Relaxed structures: Fm-3m SrO(100) on R-3m MgCN2(11-20)

4 cells of SrO(100) on 2 of MgCN2(11-20), with [001] along [1-10-1]; the film is strained by +4.6% and −4.7% in the plane and +0.0% along its normal. The learned potential PET-MAD placed the film on the substrate, for up to three pairs of terminations. DFT then relaxed up to 6 Å on each side of the interface, with the rest of the substrate held and the rest of the film rigid, and the same atoms of each slab alone.

The interface (24 C, 24 Mg, 48 N, 28 O and 28 Sr atoms), relaxed in r2SCAN+rVV10:
152
Lattice="5.0642 0 0 0.9111 10.4377 0 0 0 50.4" pbc="T T F"
N 3.573 0.653 7.18
N 4.49 4.565 7.183
C 0.462 5.218 7.151
N 1.497 5.872 7.18
N 2.414 9.784 7.183
C 3.45 10.437 7.151
Mg 4.034 2.61 7.437
Mg 1.957 7.829 7.437
Mg 0.008 0 8.708
Mg 2.995 5.219 8.708
N 0.394 2.094 8.865
C 1.497 2.608 8.857
N 2.599 3.123 8.859
N 3.381 7.313 8.865
C 4.485 7.827 8.857
N 5.587 8.342 8.859
C 2.531 0 10.449
N 3.66 0.468 10.448
N 4.389 4.75 10.447
C 5.519 5.218 10.449
N 1.583 5.687 10.448
N 2.313 9.969 10.447
Mg 4.03 2.611 10.498
Mg 1.954 7.83 10.498
Mg 0 0 12.081
N 0.355 2.156 12.081
C 1.494 2.609 12.081
N 2.632 3.062 12.081
Mg 2.988 5.219 12.081
N 3.343 7.375 12.081
C 4.481 7.828 12.081
N 5.62 8.281 12.081
C 2.532 0 13.702
N 3.671 0.453 13.702
Mg 4.026 2.609 13.702
N 4.381 4.766 13.702
C 0.456 5.219 13.702
N 1.594 5.672 13.702
Mg 1.949 7.828 13.702
N 2.304 9.985 13.702
Mg 0 0 15.324
N 0.355 2.156 15.324
C 1.494 2.609 15.324
N 2.632 3.062 15.324
Mg 2.988 5.219 15.324
N 3.343 7.375 15.324
C 4.481 7.828 15.324
N 5.62 8.281 15.324
C 2.532 0 16.945
N 3.671 0.453 16.945
Mg 4.026 2.609 16.945
N 4.381 4.766 16.945
C 0.456 5.219 16.945
N 1.594 5.672 16.945
Mg 1.949 7.828 16.945
N 2.304 9.985 16.945
Mg 0 0 18.567
N 0.355 2.156 18.567
C 1.494 2.609 18.567
N 2.632 3.062 18.567
Mg 2.988 5.219 18.567
N 3.343 7.375 18.567
C 4.481 7.828 18.567
N 5.62 8.281 18.567
C 5.515 5.219 20.149
N 1.578 5.688 20.142
C 2.533 -0.001 20.231
N 3.675 0.44 20.232
Mg 4.031 2.58 20.215
N 4.388 4.75 20.154
Mg 1.94 7.857 20.212
N 2.303 9.996 20.23
Mg 2.974 5.216 21.684
C 1.491 2.582 21.833
N 2.621 3.048 21.81
N 3.346 7.379 21.81
C 4.472 7.855 21.833
Mg 0.009 0.002 21.901
N 0.355 2.123 21.86
N 5.605 8.324 21.859
N 1.524 5.736 23.245
N 4.376 4.725 23.285
C 5.481 5.231 23.273
Mg 1.872 7.854 23.54
N 3.688 0.471 23.638
Mg 4.082 2.575 23.563
N 2.358 9.923 23.606
C 3.482 10.414 23.617
Mg 2.916 5.23 24.615
N 0.536 2.095 25.042
C 1.594 2.708 25.023
N 2.658 3.316 25.039
N 3.262 7.129 25.084
C 4.337 7.73 25.103
N 5.401 8.331 25.099
Mg 1.06 10.413 25.278
O 1.329 10.326 27.262
Sr 1.158 7.648 27.669
Sr 0.669 2.535 27.781
Sr 3.863 10.292 27.838
O 0.919 5.105 27.898
Sr 3.446 5.077 27.922
O 3.685 7.761 28.048
O 3.214 2.405 28.053
O 0.666 2.43 30.403
Sr 3.197 2.472 30.427
Sr 0.911 5.112 30.407
O 3.44 5.084 30.392
Sr 3.677 7.703 30.414
O 1.147 7.751 30.407
Sr 1.349 10.298 30.442
O 3.88 10.305 30.36
Sr 0.676 2.481 32.98
O 3.208 2.481 32.98
O 0.903 5.09 32.98
Sr 3.435 5.09 32.98
Sr 1.131 7.7 32.98
O 3.663 7.7 32.98
O 1.359 10.309 32.98
Sr 3.891 10.309 32.98
O 0.676 2.481 35.555
Sr 3.208 2.481 35.555
Sr 0.903 5.09 35.555
O 3.435 5.09 35.555
O 1.131 7.7 35.555
Sr 3.663 7.7 35.555
Sr 1.359 10.309 35.555
O 3.891 10.309 35.555
Sr 0.676 2.481 38.13
O 3.208 2.481 38.13
O 0.903 5.09 38.13
Sr 3.435 5.09 38.13
Sr 1.131 7.7 38.13
O 3.663 7.7 38.13
O 1.359 10.309 38.13
Sr 3.891 10.309 38.13
O 0.673 2.478 40.705
Sr 3.207 2.482 40.704
Sr 0.903 5.091 40.704
O 3.433 5.088 40.705
O 1.129 7.697 40.705
Sr 3.663 7.701 40.704
Sr 1.359 10.31 40.704
O 3.889 10.306 40.705
Sr 0.675 2.479 43.248
O 3.206 2.473 43.178
O 0.902 5.082 43.178
Sr 3.435 5.088 43.248
Sr 1.13 7.698 43.248
O 3.662 7.692 43.178
O 1.357 10.301 43.178
Sr 3.89 10.307 43.248

The strained slab of Fm-3m SrO(100) alone (28 O and 28 Sr atoms), relaxed in r2SCAN+rVV10:
56
Lattice="5.0642 0 0 0.9111 10.4377 0 0 0 28.8" pbc="T T F"
Sr 0.672 2.485 6.721
Sr 3.432 5.094 6.721
Sr 1.128 7.704 6.721
Sr 3.888 10.313 6.721
O 3.204 2.482 6.779
O 0.9 5.092 6.779
O 3.66 7.701 6.779
O 1.356 10.31 6.779
O 0.672 2.485 9.234
O 3.432 5.094 9.234
O 1.128 7.704 9.234
O 3.888 10.313 9.234
Sr 3.205 2.485 9.26
Sr 0.9 5.094 9.26
Sr 3.66 7.704 9.26
Sr 1.356 10.313 9.26
Sr 0.673 2.486 11.825
O 3.205 2.486 11.825
O 0.901 5.095 11.825
Sr 3.433 5.095 11.825
Sr 1.129 7.704 11.825
O 3.661 7.704 11.825
O 1.356 10.314 11.825
Sr 3.889 10.314 11.825
O 0.673 2.486 14.4
Sr 3.205 2.486 14.4
Sr 0.901 5.095 14.4
O 3.433 5.095 14.4
O 1.129 7.704 14.4
Sr 3.661 7.704 14.4
Sr 1.356 10.314 14.4
O 3.889 10.314 14.4
Sr 0.673 2.486 16.975
O 3.205 2.486 16.975
O 0.901 5.095 16.975
Sr 3.433 5.095 16.975
Sr 1.129 7.704 16.975
O 3.661 7.704 16.975
O 1.356 10.314 16.975
Sr 3.889 10.314 16.975
Sr 3.205 2.487 19.549
Sr 0.901 5.096 19.549
Sr 3.66 7.706 19.549
Sr 1.356 10.315 19.549
O 0.671 2.483 19.551
O 3.431 5.092 19.551
O 1.127 7.702 19.551
O 3.886 10.311 19.551
O 3.204 2.478 22.023
O 0.899 5.087 22.023
O 3.659 7.697 22.023
O 1.355 10.306 22.023
Sr 0.672 2.484 22.093
Sr 3.432 5.093 22.093
Sr 1.128 7.702 22.093
Sr 3.888 10.312 22.093
